Relaxed surfaces of Ag2CdSiSe2S2 (C2)

Miller indices refer to the conventional cell with roughly a = 12.8 Å, b = 5.7 Å, c = 5.8 Å, beta = 115.6°. A slab's termination, or an adsorbate's site, needn't be the most stable one. Unless it was free, the lattice is the bulk crystal's, which may come from another functional.

A (100) slab (6 Ag, 3 Cd, 6 S, 6 Se and 3 Si atoms), relaxed in r2SCAN+rVV10:
24
Lattice="5.6376 0 0 0 5.6596 0 0 0 31.9894" pbc="T T F"
Ag 0.06 0.13 8.367
Se 4.235 2.052 8.647
S 1.493 3.994 8.806
Cd 2.909 0.155 10.065
Si 0.111 3.01 10.115
S 1.226 1.669 11.359
Se 4.499 4.278 11.566
Ag 2.752 2.834 12.955
Ag 5.555 0.502 13.151
Se 1.627 4.697 14.544
S 4.04 1.585 14.759
Si 2.898 0.272 15.995
Cd 0.088 3.101 15.995
S 4.04 4.618 17.23
Se 1.627 1.506 17.446
Ag 5.555 0.041 18.839
Ag 2.752 3.369 19.034
Se 4.499 1.925 20.423
S 1.226 4.534 20.631
Cd 2.909 0.389 21.925
Si 0.111 3.193 21.874
S 1.493 2.209 23.183
Se 4.235 4.151 23.342
Ag 0.06 0.414 23.622

A (100) slab (6 Ag, 3 Cd, 6 S, 6 Se and 3 Si atoms), relaxed in r2SCAN+rVV10 with the first 11 atoms held:
24
Lattice="5.6376 0 0 0 5.6596 0 0 0 30.5436" pbc="T T F"
Ag 5.555 0.462 11.563
Ag 2.736 2.821 11.596
Se 1.629 4.725 13.074
S 4.107 1.551 13.274
Si 2.936 0.272 14.516
Cd 0.114 3.101 14.516
S 4.107 4.652 15.758
Se 1.629 1.478 15.958
Ag 2.736 3.382 17.437
Ag 5.555 0.082 17.47
Se 4.448 1.986 18.948
Se 4.45 1.814 7.279
S 1.245 4.228 7.402
Cd 2.867 0.137 8.548
Si 0.1 3.033 8.673
S 1.278 1.734 9.952
Se 4.416 4.243 10.157
S 1.358 4.488 19.19
Si 0.142 3.184 20.35
Cd 2.957 0.404 20.518
S 1.146 1.861 21.736
Se 4.804 4.643 21.959
Ag 2.707 3.486 22.415
Ag 4.475 1.491 22.91

A (100) slab (6 Ag, 3 Cd, 6 S, 6 Se and 3 Si atoms), relaxed in r2SCAN+rVV10 with the first 11 atoms held:
24
Lattice="5.6376 0 0 0 5.6596 0 0 0 30.5436" pbc="T T F"
Ag 5.555 0.462 11.563
Ag 2.736 2.821 11.596
Se 1.629 4.725 13.074
S 4.107 1.551 13.274
Si 2.936 0.272 14.516
Cd 0.114 3.101 14.516
S 4.107 4.652 15.758
Se 1.629 1.478 15.958
Ag 2.736 3.382 17.437
Ag 5.555 0.082 17.47
Se 4.448 1.986 18.948
Se 4.444 1.819 7.286
S 1.238 4.236 7.409
Cd 2.863 0.139 8.544
Si 0.099 3.035 8.675
S 1.278 1.734 9.952
Se 4.41 4.248 10.156
S 1.358 4.482 19.2
Si 0.148 3.17 20.356
Cd 2.996 0.376 20.515
S 1.147 1.807 21.705
Se 4.781 4.595 21.988
Ag 2.731 3.356 22.491
Ag 4.561 1.436 22.987

A (310) slab (8 Ag, 4 Cd, 8 S, 8 Se and 4 Si atoms), relaxed in r2SCAN+rVV10 with the first 13 atoms held:
32
Lattice="5.6596 0 0 -2.7392 10.2963 0 0 0 26.6857" pbc="T T F"
Se 4.217 3.872 11.207
Ag 2.821 6.14 11.472
Se -0.935 7.892 12.055
Cd -2.558 9.96 12.375
S 1.732 1.723 12.456
Ag 0.462 3.806 13.053
S 1.551 5.972 13.632
Si 0.272 7.642 13.984
Se 1.478 9.538 14.424
Ag 2.821 1.51 14.688
Se 4.725 3.262 15.271
Cd 3.101 5.33 15.591
S -1.007 7.389 15.673
S 4.228 4.966 7.381
Se -1.557 8.583 7.465
Si 3.363 6.626 8.141
Se 1.962 2.306 8.744
Ag 0.429 0.233 8.97
Cd 0.263 4.247 9.181
S 1.629 6.55 9.31
Ag -0.005 8.595 9.563
S 4.15 0.204 10.476
Si 2.999 1.995 10.745
Ag 2.979 9.236 16.681
S 1.502 1.231 16.789
Si 0.333 2.989 17.188
Ag 0.457 7.902 17.487
Se 1.31 5.058 17.556
Cd 3.515 0.622 18.247
Ag 3.255 4.086 18.664
S -0.639 2.592 19.041
Se 2.024 8.878 19.099
